Relaxed surfaces of GeS (P-3m1)

Miller indices refer to the conventional cell with roughly a = 3.5 Å, c = 9.8 Å. A slab's termination, or an adsorbate's site, needn't be the most stable one. Unless it was free, the lattice is the bulk crystal's, which may come from another functional.

A (0001) slab (4 Ge and 4 S atoms), relaxed in r2SCAN+rVV10:
8
Lattice="3.447 0 0 -1.7235 2.9852 0 0 0 30.8754" pbc="T T F"
S 1.723 0.995 6.947
Ge 0 0 8.29
Ge 0 0 12.477
S 0 1.99 13.819
S 1.723 0.995 17.057
Ge 0 0 18.399
Ge 0 0 22.586
S 0 1.99 23.928

A (0001) slab (6 Ge and 6 S atoms), relaxed in r2SCAN+rVV10 with the first 4 atoms held:
12
Lattice="3.447 0 0 -1.7235 2.9852 0 0 0 40.9889" pbc="T T F"
S 1.723 0.995 17.064
Ge 0 0 18.404
Ge 0 0 22.585
S 0 1.99 23.925
S 1.723 0.995 6.947
Ge 0 0 8.29
Ge 0 0 12.477
S 0 1.99 13.819
S 1.723 0.995 27.17
Ge 0 0 28.512
Ge 0 0 32.699
S 0 1.99 34.042
